Relaxed structures: F-43m BeS(110) on I-42d SiO2(101)

5 cells of BeS(110) on 4 of SiO2(101), with [001] along [010]; the film is strained by +2.1% and +0.4% in the plane and −0.2% along its normal. The learned potential PET-MAD placed the film on the substrate, for up to three pairs of terminations. DFT then relaxed up to 6 Å on each side of the interface, with the rest of the substrate held and the rest of the film rigid, and the same atoms of each slab alone.

The interface (55 Be, 80 O, 55 S and 40 Si atoms), relaxed in r2SCAN+rVV10:
230
Lattice="4.8856 0 0 0 17.5649 0 0 0 51.84" pbc="T T F"
O 2.975 2.514 6.678
O 2.975 11.297 6.678
Si 2.403 2.222 8.07
Si 2.403 11.004 8.07
O 1.163 1.141 8.248
O 1.163 9.924 8.248
O 3.547 5.538 8.279
O 3.547 14.32 8.279
Si 4.617 6.591 8.733
Si 4.617 15.373 8.733
O 4.251 8.094 8.768
O 4.251 16.876 8.768
O 1.742 3.575 8.855
O 1.742 12.357 8.855
O 1.177 6.148 9.105
O 1.177 14.93 9.105
Si 4.835 0.843 9.227
O 3.536 1.757 9.216
Si 2.328 4.968 9.245
Si 4.835 9.626 9.227
O 3.536 10.54 9.216
Si 2.328 13.75 9.245
O 0.502 0.658 10.738
O 2.955 5.136 10.725
O 0.502 9.44 10.738
O 2.955 13.918 10.725
Si 0 0.629 12.272
O 1.221 3.969 12.341
Si 2.443 5.02 12.272
O 3.664 8.36 12.341
Si 0 9.411 12.272
O 1.221 12.751 12.341
Si 2.443 13.803 12.272
O 3.664 17.142 12.341
O 4.359 2.066 12.779
O 1.916 6.458 12.779
O 4.359 10.849 12.779
O 1.916 15.24 12.779
O 1.221 0.164 13.217
O 3.664 4.555 13.217
O 1.221 8.947 13.217
O 3.664 13.338 13.217
Si 0 3.504 13.287
Si 2.443 7.895 13.287
Si 0 12.286 13.287
Si 2.443 16.678 13.287
O 0.527 3.425 14.809
O 2.97 7.816 14.809
O 0.527 12.208 14.809
O 2.97 16.599 14.809
Si 0 3.347 16.332
Si 2.443 7.738 16.332
Si 0 12.129 16.332
Si 2.443 16.52 16.332
O 3.664 2.295 16.401
O 1.221 6.687 16.401
O 3.664 11.078 16.401
O 1.221 15.469 16.401
O 1.916 0.393 16.839
O 4.359 4.784 16.839
O 1.916 9.175 16.839
O 4.359 13.567 16.839
Si 2.443 1.831 17.346
O 1.221 2.882 17.277
Si 0 6.222 17.346
O 3.664 7.273 17.277
Si 2.443 10.613 17.346
O 1.221 11.664 17.277
Si 0 15.004 17.346
O 3.664 16.056 17.277
O 2.97 1.752 18.869
O 0.527 6.143 18.869
O 2.97 10.534 18.869
O 0.527 14.926 18.869
Si 2.443 1.673 20.392
Si 0 6.065 20.392
Si 2.443 10.456 20.392
Si 0 14.847 20.392
O 1.221 0.622 20.461
O 3.664 5.013 20.461
O 1.221 9.405 20.461
O 3.664 13.796 20.461
O 1.916 3.111 20.899
O 4.359 7.502 20.899
O 1.916 11.893 20.899
O 4.359 16.285 20.899
O 3.659 1.202 21.345
O 1.218 5.606 21.328
O 3.675 9.981 21.349
O 1.22 14.392 21.328
Si 0 0.159 21.412
Si 2.435 4.56 21.373
Si 0.013 8.916 21.442
Si 2.44 13.342 21.409
O 0.514 0.109 22.948
O 3.001 4.527 22.866
O 2.963 13.398 22.919
O 0.523 8.643 22.962
O 0.884 3.536 24.09
Si 2.299 4.298 24.289
Si 0.516 0.01 24.548
Si 0.154 8.719 24.546
Si 2.931 13.181 24.515
O 4.754 10.272 24.8
O 1.937 11.971 24.83
O 3.787 7.743 24.891
O 2.049 5.739 24.961
O 4.428 12.881 24.978
O 4.466 16.332 25.027
O 3.296 3.348 25.104
O 2.01 17.226 25.068
O 2.47 14.606 25.225
O 0.037 1.341 25.301
Si 4.849 2.979 25.309
O 1.324 8.171 25.54
Si 0.476 11.633 25.458
Si 2.985 16.07 25.583
Si 2.526 7.103 25.661
O 0.498 3.623 26.664
O 0.551 11.494 27.01
S 3.156 6.346 27.65
S 3.252 16.411 27.793
Be 4.634 3.681 27.928
S 3.064 2.347 27.998
S 3.126 9.687 27.962
S 3.08 13.042 28.026
Be 4.417 11.361 28.092
Be 4.105 0.714 28.296
Be 4.096 8.035 28.331
Be 4.131 14.609 28.414
Be 1.89 6.095 29.523
S 0.718 0.707 29.679
Be 1.973 2.519 29.708
S 0.75 4.27 29.651
S 0.725 7.827 29.682
Be 1.971 9.622 29.659
Be 1.967 12.963 29.724
S 0.738 14.769 29.748
Be 1.822 16.511 29.746
S 0.731 11.301 29.84
S 3.149 6.029 31.312
Be 4.365 0.751 31.433
S 3.179 2.506 31.425
Be 4.388 4.295 31.376
Be 4.377 7.795 31.412
S 3.165 9.526 31.436
S 3.158 16.555 31.369
Be 4.377 11.274 31.457
S 3.173 13.05 31.46
Be 4.364 14.77 31.457
S 0.725 0.752 33.126
Be 1.935 2.508 33.126
S 0.725 4.265 33.126
Be 1.935 6.021 33.126
S 0.725 7.778 33.126
Be 1.935 9.534 33.126
S 0.725 11.291 33.126
Be 1.935 13.047 33.126
S 0.725 14.804 33.126
Be 1.935 16.56 33.126
Be 4.378 0.751 34.841
S 3.167 2.509 34.842
Be 4.378 4.264 34.841
S 3.167 6.022 34.842
Be 4.378 7.777 34.841
S 3.167 9.535 34.842
Be 4.378 11.29 34.841
S 3.167 13.047 34.842
Be 4.378 14.803 34.841
S 3.167 16.561 34.842
S 0.725 0.752 36.557
Be 1.935 2.508 36.557
S 0.725 4.265 36.557
Be 1.935 6.021 36.557
S 0.725 7.778 36.557
Be 1.935 9.534 36.557
S 0.725 11.291 36.557
Be 1.935 13.047 36.557
S 0.725 14.804 36.557
Be 1.935 16.56 36.557
Be 4.378 0.751 38.273
S 3.167 2.509 38.273
Be 4.378 4.264 38.273
S 3.167 6.022 38.273
Be 4.378 7.777 38.273
S 3.167 9.535 38.273
Be 4.378 11.29 38.273
S 3.167 13.047 38.273
Be 4.378 14.803 38.273
S 3.167 16.561 38.273
S 0.725 0.752 39.988
Be 1.935 2.508 39.988
S 0.725 4.265 39.988
Be 1.935 6.021 39.988
S 0.725 7.778 39.988
Be 1.935 9.534 39.988
S 0.725 11.291 39.988
Be 1.935 13.047 39.988
S 0.725 14.804 39.988
Be 1.935 16.56 39.988
Be 4.373 0.751 41.676
S 3.16 2.507 41.704
Be 4.373 4.264 41.676
S 3.16 6.02 41.704
Be 4.373 7.777 41.676
S 3.16 9.533 41.704
Be 4.373 11.29 41.676
S 3.16 13.046 41.704
Be 4.373 14.803 41.676
S 3.16 16.559 41.704
S 0.726 0.751 43.403
S 0.726 4.264 43.403
S 0.726 7.777 43.403
S 0.726 11.29 43.403
S 0.726 14.803 43.403
Be 1.932 2.507 43.451
Be 1.932 6.02 43.451
Be 1.932 9.533 43.451
Be 1.932 13.046 43.451
Be 1.932 16.559 43.451
Be 4.034 0.75 44.709
Be 4.034 4.263 44.709
Be 4.034 7.776 44.709
Be 4.034 11.289 44.709
Be 4.034 14.802 44.709
S 3.114 2.506 45.184
S 3.114 6.019 45.184
S 3.114 9.532 45.184
S 3.114 13.045 45.184
S 3.114 16.558 45.184

The strained slab of F-43m BeS(110) alone (55 Be and 55 S atoms), relaxed in r2SCAN+rVV10:
110
Lattice="4.8856 0 0 0 17.5649 0 0 0 30.72" pbc="T T F"
S 3.137 2.51 6.729
S 3.137 6.022 6.728
S 3.138 9.535 6.729
S 3.137 13.049 6.729
S 3.137 16.562 6.729
Be 4.066 0.753 7.183
Be 4.066 4.266 7.183
Be 4.066 7.779 7.183
Be 4.065 11.292 7.184
Be 4.066 14.805 7.183
S 0.738 0.754 8.509
Be 1.947 2.51 8.452
S 0.738 4.266 8.508
Be 1.947 6.023 8.452
S 0.738 7.78 8.509
Be 1.947 9.536 8.452
S 0.738 11.293 8.509
Be 1.946 13.049 8.452
S 0.738 14.806 8.509
Be 1.947 16.562 8.452
Be 4.383 0.754 10.236
S 3.168 2.51 10.215
Be 4.383 4.267 10.236
S 3.168 6.023 10.215
Be 4.383 7.779 10.236
S 3.168 9.536 10.215
Be 4.383 11.293 10.237
S 3.168 13.049 10.215
Be 4.383 14.806 10.236
S 3.168 16.562 10.215
S 0.738 0.754 11.929
Be 1.948 2.51 11.929
S 0.738 4.267 11.929
Be 1.948 6.023 11.929
S 0.738 7.78 11.929
Be 1.948 9.536 11.929
S 0.738 11.293 11.929
Be 1.948 13.049 11.929
S 0.738 14.806 11.929
Be 1.948 16.562 11.929
Be 4.391 0.754 13.644
S 3.181 2.511 13.644
Be 4.391 4.267 13.644
S 3.181 6.024 13.644
Be 4.391 7.78 13.644
S 3.181 9.537 13.644
Be 4.391 11.293 13.644
S 3.181 13.05 13.644
Be 4.391 14.806 13.644
S 3.181 16.563 13.644
S 0.738 0.754 15.36
Be 1.948 2.51 15.36
S 0.738 4.267 15.36
Be 1.948 6.023 15.36
S 0.738 7.78 15.36
Be 1.948 9.536 15.36
S 0.738 11.293 15.36
Be 1.948 13.049 15.36
S 0.738 14.806 15.36
Be 1.948 16.562 15.36
Be 4.391 0.754 17.076
S 3.181 2.511 17.076
Be 4.391 4.267 17.076
S 3.181 6.024 17.076
Be 4.391 7.78 17.076
S 3.181 9.537 17.076
Be 4.391 11.293 17.076
S 3.181 13.05 17.076
Be 4.391 14.806 17.076
S 3.181 16.563 17.076
S 0.738 0.754 18.791
Be 1.948 2.51 18.791
S 0.738 4.267 18.791
Be 1.948 6.023 18.791
S 0.738 7.78 18.791
Be 1.948 9.536 18.791
S 0.738 11.293 18.791
Be 1.948 13.049 18.791
S 0.738 14.806 18.791
Be 1.948 16.562 18.791
Be 4.386 0.753 20.479
S 3.174 2.51 20.507
Be 4.386 4.266 20.479
S 3.174 6.023 20.507
Be 4.386 7.779 20.479
S 3.174 9.536 20.507
Be 4.386 11.292 20.479
S 3.174 13.049 20.507
Be 4.386 14.805 20.479
S 3.174 16.562 20.507
S 0.739 0.753 22.206
S 0.739 4.266 22.206
S 0.739 7.779 22.206
S 0.739 11.292 22.206
S 0.739 14.805 22.206
Be 1.946 2.51 22.254
Be 1.946 6.022 22.254
Be 1.946 9.536 22.254
Be 1.946 13.049 22.254
Be 1.946 16.561 22.254
Be 4.047 0.752 23.511
Be 4.047 4.265 23.511
Be 4.047 7.778 23.511
Be 4.047 11.291 23.511
Be 4.047 14.804 23.511
S 3.127 2.508 23.986
S 3.127 6.021 23.986
S 3.127 9.534 23.986
S 3.127 13.047 23.986
S 3.127 16.56 23.986

The interface (55 Be, 80 O, 55 S and 40 Si atoms), relaxed in r2SCAN+rVV10:
230
Lattice="4.8856 0 0 0 17.5649 0 0 0 53.76" pbc="T T F"
O 3.47 1.858 7.331
O 3.47 10.641 7.331
O 1.534 0.347 8.644
Si 2.911 1.29 8.626
O 1.534 9.13 8.644
Si 2.911 10.073 8.626
O 3.865 0.23 9.523
O 3.865 9.013 9.523
Si 0.498 8.667 9.715
Si 0.498 17.449 9.715
O 2.578 2.36 9.887
O 2.578 11.142 9.887
O 0.556 7.126 10.228
O 0.556 15.909 10.228
O 0.921 0.889 11.322
O 0.921 9.672 11.322
Si 2.224 2.092 11.394
O 3.499 5.453 11.404
Si 2.224 10.874 11.394
O 3.499 14.236 11.404
Si 4.723 6.504 11.557
Si 4.723 15.287 11.557
O 1.781 3.452 12.126
O 1.781 12.235 12.126
O 3.388 1.499 12.346
O 4.134 7.805 12.339
O 3.388 10.282 12.346
O 4.134 16.587 12.339
Si 2.342 4.955 12.445
O 1.038 5.882 12.416
Si 2.342 13.738 12.445
O 1.038 14.665 12.416
Si 4.638 0.527 12.53
Si 4.638 9.309 12.53
O 0.527 0.708 13.925
O 2.97 5.099 13.925
O 0.527 9.49 13.925
O 2.97 13.881 13.925
Si 0 0.629 15.448
Si 2.443 5.02 15.448
Si 0 9.411 15.448
Si 2.443 13.803 15.448
O 1.221 3.969 15.517
O 3.664 8.36 15.517
O 1.221 12.751 15.517
O 3.664 17.142 15.517
O 4.359 2.066 15.955
O 1.916 6.458 15.955
O 4.359 10.849 15.955
O 1.916 15.24 15.955
O 1.221 0.164 16.393
O 3.664 4.555 16.393
O 1.221 8.947 16.393
O 3.664 13.338 16.393
Si 0 3.504 16.463
Si 2.443 7.895 16.463
Si 0 12.286 16.463
Si 2.443 16.678 16.463
O 0.527 3.425 17.985
O 2.97 7.816 17.985
O 0.527 12.208 17.985
O 2.97 16.599 17.985
Si 0 3.347 19.507
Si 2.443 7.738 19.507
Si 0 12.129 19.507
Si 2.443 16.52 19.507
O 3.664 2.295 19.577
O 1.221 6.687 19.577
O 3.664 11.078 19.577
O 1.221 15.469 19.577
O 1.916 0.393 20.015
O 4.359 4.784 20.015
O 1.916 9.175 20.015
O 4.359 13.567 20.015
Si 2.443 1.831 20.523
O 1.221 2.882 20.453
Si 0 6.222 20.523
O 3.664 7.273 20.453
Si 2.443 10.613 20.523
O 1.221 11.664 20.453
Si 0 15.004 20.523
O 3.664 16.056 20.453
O 2.97 1.752 22.045
O 0.527 6.143 22.045
O 2.97 10.534 22.045
O 0.527 14.926 22.045
O 0.775 0.859 23.155
Si 2.188 1.609 23.441
Si 4.791 6.081 23.533
O 3.481 5.137 23.576
Si 2.712 10.432 23.638
O 1.517 9.352 23.704
Si 0.308 14.797 23.658
O 4.425 7.564 24.017
O 1.933 3.059 24.099
O 2.242 11.866 24.222
O 4.182 13.643 24.203
O 4.687 16.206 24.242
Si 4.717 0.238 24.327
O 3.183 0.725 24.341
O 1.757 14.477 24.265
Si 2.327 4.558 24.54
O 1.026 5.484 24.507
O 4.007 10.004 24.53
Si 0.284 8.868 24.613
Si 2.709 13.299 24.802
O 0.536 0.817 25.653
O 1.003 8.486 26.02
O 2.783 4.561 26.098
O 2.567 13.26 26.427
O 3.565 2.239 26.922
Si 0.132 1.516 27.04
Si 2.543 3.432 27.22
O 1.062 2.839 27.292
Si 0.68 8.291 27.594
O 4.873 6.88 27.87
Si 1.877 13.335 27.886
O 4.836 9.632 28.015
O 0.303 13.304 27.981
O 0.174 0.381 28.136
Be 3.949 6.527 28.988
S 2.734 14.97 29.024
S 2.859 4.537 29.099
S 2.435 8.169 29.08
Be 3.851 9.876 29.095
S 2.73 11.737 29.177
Be 4.24 13.391 29.178
Be 4.272 0.001 29.31
S 2.645 1.166 29.49
Be 3.659 2.804 29.86
S 0.188 6.385 30.892
Be 1.37 8.17 30.912
S 0.179 9.92 30.946
Be 1.473 11.65 30.937
Be 1.57 15.072 30.859
Be 1.397 4.665 30.962
S 0.313 13.395 31.017
S 0.326 16.851 30.999
Be 1.51 1.025 31.126
S 0.335 2.863 31.075
S 2.694 4.636 32.637
S 2.672 8.133 32.625
S 2.724 15.14 32.648
Be 3.904 2.871 32.74
Be 3.907 6.399 32.655
Be 3.906 9.893 32.673
S 2.701 11.636 32.668
Be 3.922 13.389 32.682
Be 3.944 16.864 32.68
S 2.754 1.088 32.77
Be 1.476 1.099 34.39
S 0.266 2.856 34.39
Be 1.476 4.612 34.39
S 0.266 6.369 34.39
Be 1.476 8.125 34.39
S 0.266 9.882 34.39
Be 1.476 11.638 34.39
S 0.266 13.395 34.39
Be 1.476 15.151 34.39
S 0.266 16.908 34.39
S 2.708 1.099 36.106
Be 3.919 2.855 36.106
S 2.708 4.612 36.106
Be 3.919 6.368 36.106
S 2.708 8.125 36.106
Be 3.919 9.881 36.106
S 2.708 11.638 36.106
Be 3.919 13.394 36.106
S 2.708 15.151 36.106
Be 3.919 16.907 36.106
Be 1.476 1.099 37.821
S 0.266 2.856 37.821
Be 1.476 4.612 37.821
S 0.266 6.369 37.821
Be 1.476 8.125 37.821
S 0.266 9.882 37.821
Be 1.476 11.638 37.821
S 0.266 13.395 37.821
Be 1.476 15.151 37.821
S 0.266 16.908 37.821
S 2.708 1.099 39.537
Be 3.919 2.855 39.537
S 2.708 4.612 39.537
Be 3.919 6.368 39.537
S 2.708 8.125 39.537
Be 3.919 9.881 39.537
S 2.708 11.638 39.537
Be 3.919 13.394 39.537
S 2.708 15.151 39.537
Be 3.919 16.907 39.537
Be 1.476 1.099 41.253
S 0.266 2.856 41.253
Be 1.476 4.612 41.253
S 0.266 6.369 41.253
Be 1.476 8.125 41.253
S 0.266 9.882 41.253
Be 1.476 11.638 41.253
S 0.266 13.395 41.253
Be 1.476 15.151 41.253
S 0.266 16.908 41.253
Be 3.914 2.855 42.94
Be 3.914 6.368 42.94
Be 3.914 9.881 42.94
Be 3.914 13.394 42.94
Be 3.914 16.907 42.94
S 2.701 1.098 42.968
S 2.701 4.611 42.968
S 2.701 8.124 42.968
S 2.701 11.637 42.968
S 2.701 15.15 42.968
Be 1.473 1.098 44.716
S 0.267 2.855 44.667
Be 1.473 4.611 44.716
S 0.267 6.368 44.667
Be 1.473 8.124 44.716
S 0.267 9.881 44.667
Be 1.473 11.637 44.716
S 0.267 13.394 44.667
Be 1.473 15.15 44.716
S 0.267 16.907 44.667
Be 3.574 2.854 45.973
Be 3.574 6.367 45.973
Be 3.574 9.88 45.973
Be 3.574 13.393 45.973
Be 3.574 16.906 45.973
S 2.655 1.097 46.448
S 2.655 4.61 46.448
S 2.655 8.123 46.448
S 2.655 11.636 46.448
S 2.655 15.149 46.448
